Relaxed surfaces of ThSiS4 (I41/amd)

Miller indices refer to the conventional cell with roughly a = 8.8 Å, c = 7.5 Å. A slab's termination, or an adsorbate's site, needn't be the most stable one. Unless it was free, the lattice is the bulk crystal's, which may come from another functional.

A (100) slab (24 S, 6 Si and 6 Th atoms), relaxed in r2SCAN with the first 12 atoms held:
36
Lattice="7.5274 0 0 0 8.9048 0 0 0 27.7238" pbc="T T F"
S 3.321 2.226 12.262
S 4.207 6.679 12.262
S 6.089 0.627 13.862
Th 0.941 2.226 13.862
Si 4.705 2.226 13.862
S 6.089 3.826 13.862
S 1.439 5.079 13.862
Si 2.823 6.679 13.862
Th 6.586 6.679 13.862
S 1.439 8.278 13.862
S 3.321 2.226 15.461
S 4.207 6.679 15.461
S 0.5 2.226 7.75
S 7.028 6.679 7.75
S 5.142 0.665 9.26
Si 6.619 2.226 9.284
S 5.142 3.788 9.26
S 2.386 5.117 9.26
Si 0.908 6.679 9.284
S 2.386 8.24 9.26
Th 2.681 2.226 9.481
Th 4.847 6.679 9.481
S 0.343 2.226 11.035
S 7.185 6.679 11.035
S 0.343 2.226 16.689
S 7.185 6.679 16.689
Th 2.681 2.226 18.243
Th 4.847 6.679 18.243
Si 6.619 2.226 18.439
Si 0.908 6.679 18.439
S 5.142 0.665 18.464
S 5.142 3.788 18.464
S 2.386 5.117 18.464
S 2.386 8.24 18.464
S 0.5 2.226 19.974
S 7.028 6.679 19.974

A (310) slab (32 S, 8 Si and 8 Th atoms), relaxed in r2SCAN with the first 22 atoms held:
48
Lattice="7.5274 0 0 -3.7637 14.0798 0 0 0 28.5107" pbc="T T F"
S 4.207 0.198 12.034
Th 0.941 4.928 12.143
Si 4.705 4.928 12.143
S 4.207 9.658 12.253
S 6.089 3.411 12.649
S 1.439 2.221 13.046
S -0.443 10.054 13.442
Si 2.823 0.704 13.551
Th 6.586 0.704 13.551
S 3.321 5.434 13.661
S -2.325 13.266 14.057
S 2.325 12.077 14.454
S 0.443 5.83 14.85
Th -2.823 10.56 14.959
Si 0.941 10.56 14.959
S 4.207 1.21 15.069
S 2.325 9.042 15.465
S 5.203 7.853 15.861
S 7.084 1.606 16.258
Si -0.941 6.336 16.367
Th 2.823 6.336 16.367
S -0.443 11.066 16.477
S 3.196 13.067 7.782
S 2.485 0.703 8.719
S 4.3 8.526 9.166
Si -2.809 13.413 9.209
Th 0.969 13.245 9.47
S -1.474 11.751 9.674
S 1.442 10.527 10.055
Si 2.927 9.054 10.63
S 3.302 4.414 10.658
Th -1.029 9.168 10.778
S 3.385 13.906 10.861
S 1.409 7.617 11.137
S -1.399 6.402 11.567
S 5.163 4.862 16.944
S 2.355 3.646 17.374
S 4.142 11.438 17.65
Th 4.793 2.096 17.733
Si 0.837 2.21 17.88
S 0.461 6.85 17.852
S 2.322 0.736 18.455
S 1.474 13.592 18.837
Th -0.969 12.099 19.041
S -0.536 2.737 19.345
Si 2.809 11.93 19.301
S 1.278 10.561 19.792
S -3.196 12.277 20.729
